Relaxed structures from a DFT study of NH adsorbed on Mo(110) precovered with 7.1 NH per nm²

They can include metastable forms and reference structures, such as a clean host or a free molecule. Learned potentials proposed many of the starting structures, and made any amorphous part.

A slab (H9Mo64N9), relaxed in rev-vdW-DF2 with the first 32 atoms held:
82
Lattice="10.9074 0 0 -3.6358 10.2836 0 0 0 22.5" pbc="T T F"
Mo 0 0 6
Mo 2.727 0 6
Mo 5.454 0 6
Mo 8.181 0 6
Mo -0.909 2.571 6
Mo 1.818 2.571 6
Mo 4.545 2.571 6
Mo 7.272 2.571 6
Mo -1.818 5.142 6
Mo 0.909 5.142 6
Mo 3.636 5.142 6
Mo 6.363 5.142 6
Mo -2.727 7.713 6
Mo 0 7.713 6
Mo 2.727 7.713 6
Mo 5.454 7.713 6
Mo 0.909 1.285 8.226
Mo 3.636 1.285 8.226
Mo 6.363 1.285 8.226
Mo 9.089 1.285 8.226
Mo 0 3.856 8.226
Mo 2.727 3.856 8.226
Mo 5.454 3.856 8.226
Mo 8.181 3.856 8.226
Mo -0.909 6.427 8.226
Mo 1.818 6.427 8.226
Mo 4.545 6.427 8.226
Mo 7.272 6.427 8.226
Mo -1.818 8.998 8.226
Mo 0.909 8.998 8.226
Mo 3.636 8.998 8.226
Mo 6.363 8.998 8.226
Mo 1.806 2.564 10.432
Mo 4.505 2.611 10.417
Mo 0.926 5.144 10.45
Mo 3.655 5.13 10.384
Mo 2.726 7.713 10.447
Mo 5.449 7.713 10.445
Mo 7.266 10.27 10.412
Mo 2.716 0.03 10.49
Mo 5.433 0.032 10.482
Mo -0.875 2.557 10.468
Mo 7.277 2.566 10.496
Mo 6.335 5.145 10.477
Mo 9.085 5.144 10.486
Mo -0.013 7.731 10.535
Mo 8.172 7.704 10.456
Mo 4.533 10.264 10.461
Mo 6.213 1.371 12.607
Mo 8.248 3.858 12.624
Mo 2.818 3.988 12.647
Mo 1.885 6.427 12.581
Mo 6.338 8.973 12.63
Mo 0.769 1.093 12.668
Mo 9.058 1.22 12.696
Mo 3.558 1.322 12.697
Mo 0.096 3.79 12.68
Mo 5.521 3.925 12.731
Mo -0.834 6.406 12.737
Mo 4.466 6.503 12.676
Mo -1.983 8.965 12.708
Mo 0.88 8.97 12.722
Mo 3.611 9.081 12.718
Mo 7.32 6.41 12.779
N 1.792 2.54 13.768
N 7.52 0.49 13.941
N 9.551 2.906 13.922
N 0.639 7.288 13.938
N -0.49 9.973 13.917
N 6.991 4.726 13.994
N 4.128 4.891 13.996
N -2.172 7.311 14.023
N 5.047 8.032 13.96
H 1.783 2.525 14.798
H 9.537 2.879 14.948
H -0.582 9.974 14.94
H 7.551 0.487 14.967
H 7.013 4.732 15.02
H 4.143 4.917 15.023
H -2.151 7.343 15.05
H 0.586 7.31 14.962
H 5.104 8.055 14.984

A slab (H9Mo64N9), relaxed in rev-vdW-DF2 with the first 32 atoms held:
82
Lattice="10.9074 0 0 -3.6358 10.2836 0 0 0 22.5" pbc="T T F"
Mo 0 0 6
Mo 2.727 0 6
Mo 5.454 0 6
Mo 8.181 0 6
Mo -0.909 2.571 6
Mo 1.818 2.571 6
Mo 4.545 2.571 6
Mo 7.272 2.571 6
Mo -1.818 5.142 6
Mo 0.909 5.142 6
Mo 3.636 5.142 6
Mo 6.363 5.142 6
Mo -2.727 7.713 6
Mo 0 7.713 6
Mo 2.727 7.713 6
Mo 5.454 7.713 6
Mo 0.909 1.285 8.226
Mo 3.636 1.285 8.226
Mo 6.363 1.285 8.226
Mo 9.089 1.285 8.226
Mo 0 3.856 8.226
Mo 2.727 3.856 8.226
Mo 5.454 3.856 8.226
Mo 8.181 3.856 8.226
Mo -0.909 6.427 8.226
Mo 1.818 6.427 8.226
Mo 4.545 6.427 8.226
Mo 7.272 6.427 8.226
Mo -1.818 8.998 8.226
Mo 0.909 8.998 8.226
Mo 3.636 8.998 8.226
Mo 6.363 8.998 8.226
Mo 0 0.011 10.384
Mo 1.847 2.59 10.403
Mo 4.519 2.592 10.401
Mo 3.648 5.124 10.359
Mo 5.418 7.684 10.413
Mo 2.722 0.029 10.508
Mo 5.44 0.016 10.488
Mo 8.165 0.005 10.498
Mo -0.897 2.582 10.459
Mo 7.257 2.567 10.474
Mo 6.358 5.127 10.486
Mo 0.898 5.155 10.482
Mo 9.064 5.156 10.528
Mo -0.027 7.745 10.518
Mo 2.72 7.707 10.457
Mo 8.169 7.714 10.492
Mo 0.728 1.251 12.614
Mo 6.216 1.354 12.599
Mo 2.817 3.901 12.608
Mo 1.908 6.364 12.604
Mo 4.471 6.457 12.608
Mo 6.342 9.083 12.588
Mo 3.545 1.252 12.725
Mo 8.975 1.326 12.713
Mo 0.113 3.777 12.655
Mo 5.479 3.913 12.662
Mo 8.294 3.915 12.716
Mo 0.885 8.897 12.714
Mo 3.668 9.027 12.738
Mo -0.886 6.408 12.819
Mo 7.203 6.596 12.806
Mo -1.938 8.997 12.816
N 1.884 2.511 13.829
N 7.518 0.459 13.944
N 6.854 4.801 13.938
N 5.354 7.797 13.899
N -1.149 4.67 13.999
N 0.683 7.242 13.976
N -0.387 9.913 13.974
N -3.407 10.066 13.995
N -2.217 7.343 14.082
H 1.874 2.508 14.855
H 5.363 7.823 14.925
H 7.536 0.464 14.97
H -1.203 4.674 15.024
H 6.817 4.838 14.963
H 0.677 7.279 15.001
H -0.45 9.912 14.999
H -3.465 10.047 15.022
H -2.236 7.346 15.11

A slab (H9Mo64N9), relaxed in rev-vdW-DF2 with the first 32 atoms held:
82
Lattice="10.9074 0 0 -3.6358 10.2836 0 0 0 22.5" pbc="T T F"
Mo 0 0 6
Mo 2.727 0 6
Mo 5.454 0 6
Mo 8.181 0 6
Mo -0.909 2.571 6
Mo 1.818 2.571 6
Mo 4.545 2.571 6
Mo 7.272 2.571 6
Mo -1.818 5.142 6
Mo 0.909 5.142 6
Mo 3.636 5.142 6
Mo 6.363 5.142 6
Mo -2.727 7.713 6
Mo 0 7.713 6
Mo 2.727 7.713 6
Mo 5.454 7.713 6
Mo 0.909 1.285 8.226
Mo 3.636 1.285 8.226
Mo 6.363 1.285 8.226
Mo 9.089 1.285 8.226
Mo 0 3.856 8.226
Mo 2.727 3.856 8.226
Mo 5.454 3.856 8.226
Mo 8.181 3.856 8.226
Mo -0.909 6.427 8.226
Mo 1.818 6.427 8.226
Mo 4.545 6.427 8.226
Mo 7.272 6.427 8.226
Mo -1.818 8.998 8.226
Mo 0.909 8.998 8.226
Mo 3.636 8.998 8.226
Mo 6.363 8.998 8.226
Mo 8.156 0 10.38
Mo -0.898 2.571 10.448
Mo 7.297 2.6 10.444
Mo 0.905 5.146 10.383
Mo 1.84 10.28 10.428
Mo 1.851 2.537 10.484
Mo 4.582 2.529 10.501
Mo -1.812 5.144 10.475
Mo 3.651 5.13 10.479
Mo 6.396 5.127 10.491
Mo -2.703 7.703 10.5
Mo -0.011 7.707 10.455
Mo 2.703 7.732 10.476
Mo 5.446 7.712 10.475
Mo -3.624 10.278 10.479
Mo -0.871 10.253 10.459
Mo 9.159 1.197 12.614
Mo 0.981 1.253 12.615
Mo 0.148 3.848 12.637
Mo 2.712 3.875 12.603
Mo 6.226 9.027 12.598
Mo 3.761 1.239 12.696
Mo 6.615 1.403 12.657
Mo -0.838 6.294 12.735
Mo 1.844 6.322 12.662
Mo 4.5 6.467 12.651
Mo 0.745 8.858 12.692
Mo -1.925 8.966 12.723
Mo 3.523 9.1 12.704
Mo 8.335 3.808 12.801
Mo 5.501 3.921 12.786
Mo 7.24 6.396 12.791
N 5.434 0.055 13.774
N -0.887 2.571 13.879
N 3.959 2.949 13.917
N 3.095 7.427 13.915
N 7.483 8.164 13.941
N 6.852 2.95 14.022
N 8.637 5.47 14.023
N 5.725 5.603 14.029
N -0.588 7.995 13.995
H 5.42 0.071 14.805
H -0.813 2.523 14.901
H 3.995 2.935 14.942
H 3.022 7.436 14.939
H 6.873 2.939 15.049
H -0.614 7.948 15.02
H 7.526 8.148 14.965
H 8.656 5.472 15.05
H 5.72 5.614 15.057

A slab (H9Mo64N9), relaxed in rev-vdW-DF2 with the first 32 atoms held:
82
Lattice="10.9074 0 0 -3.6358 10.2836 0 0 0 22.5" pbc="T T F"
Mo 0 0 6
Mo 2.727 0 6
Mo 5.454 0 6
Mo 8.181 0 6
Mo -0.909 2.571 6
Mo 1.818 2.571 6
Mo 4.545 2.571 6
Mo 7.272 2.571 6
Mo -1.818 5.142 6
Mo 0.909 5.142 6
Mo 3.636 5.142 6
Mo 6.363 5.142 6
Mo -2.727 7.713 6
Mo 0 7.713 6
Mo 2.727 7.713 6
Mo 5.454 7.713 6
Mo 0.909 1.285 8.226
Mo 3.636 1.285 8.226
Mo 6.363 1.285 8.226
Mo 9.089 1.285 8.226
Mo 0 3.856 8.226
Mo 2.727 3.856 8.226
Mo 5.454 3.856 8.226
Mo 8.181 3.856 8.226
Mo -0.909 6.427 8.226
Mo 1.818 6.427 8.226
Mo 4.545 6.427 8.226
Mo 7.272 6.427 8.226
Mo -1.818 8.998 8.226
Mo 0.909 8.998 8.226
Mo 3.636 8.998 8.226
Mo 6.363 8.998 8.226
Mo 5.459 0.011 10.445
Mo 10.888 0.012 10.433
Mo -0.896 2.563 10.377
Mo 9.077 5.139 10.444
Mo 2.721 7.725 10.393
Mo 4.568 10.275 10.435
Mo 2.693 0.012 10.481
Mo 1.813 2.58 10.458
Mo 4.516 2.584 10.518
Mo 7.256 2.581 10.476
Mo 0.893 5.142 10.457
Mo 3.624 5.146 10.477
Mo 6.338 5.171 10.507
Mo -0.014 7.721 10.482
Mo 5.447 7.723 10.46
Mo 8.16 7.73 10.494
Mo 6.447 1.231 12.646
Mo 9.105 1.386 12.618
Mo 8.234 3.816 12.609
Mo -0.12 3.856 12.622
Mo 1.829 6.536 12.608
Mo -1.869 9.022 12.627
Mo 3.469 8.962 12.622
Mo 0.902 1.34 12.714
Mo 3.72 1.348 12.702
Mo 7.248 6.345 12.71
Mo -0.911 6.426 12.715
Mo 4.428 6.474 12.726
Mo 0.858 9.021 12.671
Mo 5.451 3.845 12.796
Mo 2.606 3.977 12.792
Mo 6.27 9.015 12.773
N 4.596 10.224 13.833
N 0.913 5.157 13.862
N -0.532 8.097 13.934
N -3.147 9.956 13.949
N 5.194 2.12 13.985
N 2.325 2.231 13.961
N 6.997 4.688 13.969
N 4.094 4.829 14.006
N 5.923 7.336 13.96
H 0.88 5.196 14.887
H 4.549 10.262 14.858
H 5.156 2.113 15.011
H 2.316 2.246 14.988
H 6.983 4.726 14.994
H 4.072 4.88 15.032
H 5.847 7.293 14.983
H -0.476 8.067 14.958
H -3.121 9.968 14.976

A slab (H9Mo64N9), relaxed in rev-vdW-DF2 with the first 32 atoms held:
82
Lattice="10.9074 0 0 -3.6358 10.2836 0 0 0 22.5" pbc="T T F"
Mo 0 0 6
Mo 2.727 0 6
Mo 5.454 0 6
Mo 8.181 0 6
Mo -0.909 2.571 6
Mo 1.818 2.571 6
Mo 4.545 2.571 6
Mo 7.272 2.571 6
Mo -1.818 5.142 6
Mo 0.909 5.142 6
Mo 3.636 5.142 6
Mo 6.363 5.142 6
Mo -2.727 7.713 6
Mo 0 7.713 6
Mo 2.727 7.713 6
Mo 5.454 7.713 6
Mo 0.909 1.285 8.226
Mo 3.636 1.285 8.226
Mo 6.363 1.285 8.226
Mo 9.089 1.285 8.226
Mo 0 3.856 8.226
Mo 2.727 3.856 8.226
Mo 5.454 3.856 8.226
Mo 8.181 3.856 8.226
Mo -0.909 6.427 8.226
Mo 1.818 6.427 8.226
Mo 4.545 6.427 8.226
Mo 7.272 6.427 8.226
Mo -1.818 8.998 8.226
Mo 0.909 8.998 8.226
Mo 3.636 8.998 8.226
Mo 6.363 8.998 8.226
Mo 10.869 0.03 10.416
Mo -0.896 2.558 10.377
Mo 0.899 5.16 10.431
Mo 2.723 7.724 10.386
Mo 4.545 10.264 10.402
Mo 2.7 0.003 10.473
Mo 5.463 0.001 10.453
Mo 1.804 2.569 10.506
Mo 4.52 2.576 10.518
Mo 7.261 2.573 10.481
Mo 3.633 5.14 10.479
Mo 9.086 5.144 10.454
Mo 6.346 5.172 10.514
Mo -2.736 7.738 10.485
Mo -0.02 7.723 10.485
Mo 5.455 7.736 10.492
Mo 6.508 1.214 12.65
Mo 9.182 1.385 12.631
Mo 8.213 3.855 12.601
Mo 1.794 6.493 12.59
Mo 3.449 8.923 12.633
Mo -1.946 9.066 12.604
Mo 0.993 1.333 12.726
Mo 3.776 1.344 12.712
Mo -0.122 3.885 12.656
Mo -0.929 6.435 12.734
Mo 4.383 6.417 12.722
Mo 7.236 6.352 12.72
Mo 0.851 8.991 12.663
Mo 6.274 9.003 12.704
Mo 5.461 3.829 12.807
Mo 2.628 3.984 12.801
N 4.589 10.212 13.804
N 0.916 5.186 13.913
N 5.884 7.371 13.921
N -0.603 8.151 13.917
N 5.248 2.103 13.999
N 2.405 2.212 13.967
N -0.433 2.291 13.985
N 6.986 4.703 13.981
N 4.114 4.796 14.038
H 4.583 10.217 14.832
H 0.94 5.207 14.94
H 5.788 7.359 14.943
H -0.542 8.138 14.941
H 5.197 2.107 15.025
H -0.421 2.324 15.012
H 2.381 2.272 14.992
H 6.985 4.726 15.006
H 4.104 4.827 15.066

A slab (H8Mo64N8), relaxed in rev-vdW-DF2 with the first 32 atoms held:
80
Lattice="10.9074 0 0 -3.6358 10.2836 0 0 0 22.5" pbc="T T F"
Mo 0 0 6
Mo 2.727 0 6
Mo 5.454 0 6
Mo 8.181 0 6
Mo -0.909 2.571 6
Mo 1.818 2.571 6
Mo 4.545 2.571 6
Mo 7.272 2.571 6
Mo -1.818 5.142 6
Mo 0.909 5.142 6
Mo 3.636 5.142 6
Mo 6.363 5.142 6
Mo -2.727 7.713 6
Mo 0 7.713 6
Mo 2.727 7.713 6
Mo 5.454 7.713 6
Mo 0.909 1.285 8.226
Mo 3.636 1.285 8.226
Mo 6.363 1.285 8.226
Mo 9.089 1.285 8.226
Mo 0 3.856 8.226
Mo 2.727 3.856 8.226
Mo 5.454 3.856 8.226
Mo 8.181 3.856 8.226
Mo -0.909 6.427 8.226
Mo 1.818 6.427 8.226
Mo 4.545 6.427 8.226
Mo 7.272 6.427 8.226
Mo -1.818 8.998 8.226
Mo 0.909 8.998 8.226
Mo 3.636 8.998 8.226
Mo 6.363 8.998 8.226
Mo 0.009 0.019 10.386
Mo 1.855 2.598 10.412
Mo 4.541 2.603 10.429
Mo 3.636 5.138 10.352
Mo 5.415 7.682 10.409
Mo 2.732 0.026 10.506
Mo 5.447 0.011 10.487
Mo 8.169 0.002 10.499
Mo -0.904 2.586 10.466
Mo 7.265 2.557 10.463
Mo 6.353 5.134 10.467
Mo 9.061 5.143 10.507
Mo 0.899 5.154 10.483
Mo -0.029 7.74 10.519
Mo 2.719 7.704 10.462
Mo 8.165 7.707 10.507
Mo 0.762 1.296 12.628
Mo 6.25 1.359 12.616
Mo 0.053 3.8 12.649
Mo 2.757 3.855 12.613
Mo 5.463 3.888 12.586
Mo 1.914 6.335 12.612
Mo 4.512 6.395 12.619
Mo 6.364 9.104 12.573
Mo 3.57 1.217 12.734
Mo 8.995 1.303 12.711
Mo 8.205 3.943 12.669
Mo 7.208 6.594 12.749
Mo 0.908 8.882 12.723
Mo 3.676 9.004 12.735
Mo -0.887 6.422 12.807
Mo -1.921 9.047 12.815
N 7.534 0.431 13.947
N 2.029 2.402 13.882
N 5.395 7.781 13.866
N -1.262 4.674 13.97
N 0.679 7.22 13.979
N -2.246 7.354 14.037
N -0.363 9.888 13.995
N -3.413 10.104 13.992
H 1.99 2.403 14.908
H 5.431 7.799 14.892
H 7.555 0.446 14.973
H -1.311 4.675 14.995
H 0.672 7.259 15.004
H -0.419 9.893 15.02
H -3.473 10.097 15.018
H -2.301 7.372 15.062
